Relaxed structures from a DFT study of the Σ35 (513)[11-2] symmetric tilt grain boundary in CsCl-type NiAl

They can include metastable forms and reference structures, such as a clean host or a free molecule. Learned potentials proposed many of the starting structures, and made any amorphous part.

The cleaved cell (50 Al and 50 Ni atoms), relaxed in r2SCAN:
100
Lattice="7.0148 0 0 -1.1691 6.9166 0 0 0 37.9608" pbc="T T F"
Al 2.609 6.153 6.983
Ni 2.618 1.261 7.314
Al 1.534 3.494 7.351
Al 0.346 0.921 7.746
Ni 0.413 5.645 7.695
Ni 6.301 3.143 8.178
Al 5.084 5.281 8.208
Ni 5.077 0.565 8.523
Al 3.929 2.726 8.654
Ni 2.776 4.887 9.048
Al 2.714 0.14 9.349
Ni 1.57 2.331 9.555
Al 0.399 4.509 9.786
Ni -0.813 6.679 9.977
Al 6.225 1.927 10.237
Ni 5.024 4.104 10.457
Al 3.893 6.293 10.723
Ni 3.878 1.557 10.964
Al 2.733 3.719 11.212
Ni 1.557 5.891 11.48
Al 1.546 1.133 11.704
Ni 0.372 3.316 11.925
Al -0.789 5.502 12.14
Ni 6.235 0.74 12.434
Al 5.079 2.899 12.677
Ni 3.936 5.09 12.945
Al 3.908 0.348 13.146
Ni 2.753 2.508 13.372
Al 1.578 4.694 13.58
Ni 0.376 6.855 13.898
Al 0.391 2.133 14.088
Ni -0.722 4.354 14.285
Al 5.052 6.45 14.674
Ni 5.079 1.636 14.934
Al 3.963 3.845 15.067
Ni 2.699 6.001 15.254
Al 2.749 1.34 15.524
Ni 1.579 3.583 15.709
Ni 0.37 1.056 16.237
Al 0.224 5.728 16.163
Al 6.241 3.223 16.405
Ni 4.093 2.473 17.376
Al 3.023 4.745 17.365
Ni 1.854 6.881 17.439
Al 5.462 0.335 17.626
Al 1.695 2.35 17.817
Ni 5.355 4.863 18.068
Ni 0.756 0.234 18.599
Ni 6.51 2.563 18.571
Al 0.7 4.978 18.814
Al 3.121 0.922 19.488
Ni 3.082 5.682 19.553
Al 4.24 3.406 19.691
Ni 5.393 1.173 20.15
Al 5.392 5.963 20.283
Al 0.74 1.667 20.645
Ni -0.481 3.825 20.633
Ni 0.72 6.34 20.97
Al 1.906 4.188 21.2
Ni 3.067 2.062 21.568
Al 3.059 6.762 21.782
Ni 4.209 4.575 21.928
Al 5.402 2.416 22.242
Ni 6.588 0.257 22.451
Al -0.453 4.996 22.72
Ni 0.742 2.812 22.9
Al 1.888 0.639 23.175
Ni 1.892 5.385 23.414
Al 3.061 3.233 23.701
Ni 4.216 1.053 23.932
Al 4.233 5.77 24.139
Ni 5.412 3.593 24.408
Al 6.582 1.427 24.622
Ni -0.436 6.175 24.873
Al 0.73 4.001 25.118
Ni 1.892 1.829 25.372
Al 1.894 6.579 25.614
Ni 3.05 4.404 25.881
Al 4.219 2.218 26.106
Ni 5.402 0.04 26.306
Al 5.405 4.782 26.541
Ni 6.572 2.589 26.785
Al 0.739 0.453 27.075
Ni 0.737 5.228 27.309
Al 1.886 3.015 27.565
Ni 3.044 0.844 27.842
Al 3.052 5.598 28.052
Ni 4.223 3.418 28.252
Al 5.422 1.21 28.473
Ni 5.421 5.925 28.641
Al -0.415 3.79 28.89
Ni 0.705 1.658 29.273
Ni 1.926 4.224 29.687
Al 0.713 6.392 29.684
Al 3.035 2.065 30.019
Ni 3.117 6.884 30.124
Al 4.196 4.672 30.498
Ni 5.464 6.908 30.774
Al 5.746 2.235 30.965
Ni -0.518 4.647 30.978
